Relaxed surfaces of Cd4TeSe3 (Pmm2)

Miller indices refer to the conventional cell with roughly a = 4.5 Å, b = 9.0 Å, c = 6.3 Å. A slab's termination, or an adsorbate's site, needn't be the most stable one. Unless it was free, the lattice is the bulk crystal's, which may come from another functional.

A (122) slab (20 Cd, 15 Se and 5 Te atoms), relaxed in r2SCAN+rVV10 with the first 8 atoms held:
40
Lattice="10.7428 0 0 -3.5631 10.1376 0 0 0 23.3629" pbc="T T F"
Cd 3.477 5.148 11.623
Cd -0.098 7.594 11.573
Se 7.991 7.595 11.626
Te 7.976 0.057 11.662
Se 4.401 2.656 11.7
Cd 7.055 2.702 11.675
Se 0.828 5.123 11.667
Cd -3.54 10.121 11.79
Te 4.408 2.492 6.949
Se 7.891 7.49 7.128
Se 4.337 10.073 7.099
Se 0.716 5.116 7.174
Cd 7.008 2.246 7.841
Cd 3.205 4.818 7.8
Cd -0.379 7.362 7.841
Cd 6.798 9.73 7.781
Cd 3.5 8.898 9.296
Cd 3.699 1.391 9.429
Cd -0.073 3.993 9.412
Cd 7.062 6.421 9.378
Te 0.884 1.349 9.488
Se 8.008 3.938 9.531
Se 4.402 6.406 9.483
Se 0.848 8.947 9.492
Se 8.033 3.931 13.803
Se 4.441 6.417 13.759
Se 0.862 1.383 13.87
Cd -0.049 3.89 13.886
Cd 7.111 6.433 13.886
Te 0.796 8.922 13.888
Cd 3.526 1.469 13.964
Cd 3.598 8.924 14.067
Cd 6.856 2.284 15.439
Cd 3.291 4.805 15.431
Cd -0.368 7.136 15.642
Cd 6.847 9.945 15.551
Se 7.928 0.068 16.224
Se 4.396 2.59 16.166
Se 0.811 4.904 16.158
Te 7.759 7.486 16.406

A (010) slab (8 Cd, 6 Se and 2 Te atoms), relaxed in r2SCAN+rVV10 with the first 8 atoms held:
16
Lattice="4.3912 0 0 0 6.1869 0 0 0 29.6801" pbc="T T F"
Se 2.196 4.507 11.583
Cd 0 5.992 11.583
Se 0 1.408 13.704
Cd 2.196 2.9 13.677
Cd 0 0.04 15.976
Te 2.196 4.5 15.976
Se 0 1.408 18.247
Cd 2.196 2.9 18.274
Te 2.196 4.38 6.91
Cd 0 5.76 7.805
Cd 2.196 3.018 9.351
Se 0 1.491 9.536
Se 2.196 4.523 20.372
Cd 0 6.034 20.437
Cd 2.196 2.475 21.981
Se 0 1.28 22.645

A (100) slab (12 Cd, 9 Se and 3 Te atoms), relaxed in r2SCAN+rVV10 with the first 8 atoms held:
24
Lattice="6.1869 0 0 0 8.7857 0 0 0 25.358" pbc="T T F"
Cd 0.04 0 11.581
Se 1.408 2.271 11.581
Cd 5.992 4.393 11.581
Se 1.408 6.514 11.581
Te 4.5 0 13.777
Cd 2.9 2.298 13.777
Se 4.507 4.393 13.777
Cd 2.9 6.487 13.777
Se 1.536 2.271 7.04
Se 1.536 6.514 7.04
Cd 0.448 0 7.613
Cd 0.23 4.393 7.75
Cd 2.845 2.277 9.319
Cd 2.845 6.508 9.319
Te 4.491 0 9.364
Se 4.449 4.393 9.439
Se 1.338 2.229 15.916
Se 1.338 6.557 15.916
Cd 5.963 4.393 16.037
Cd 6.057 0 16.152
Cd 3.327 2.244 17.586
Cd 3.327 6.542 17.586
Se 4.585 4.393 18.26
Te 4.605 0 18.549
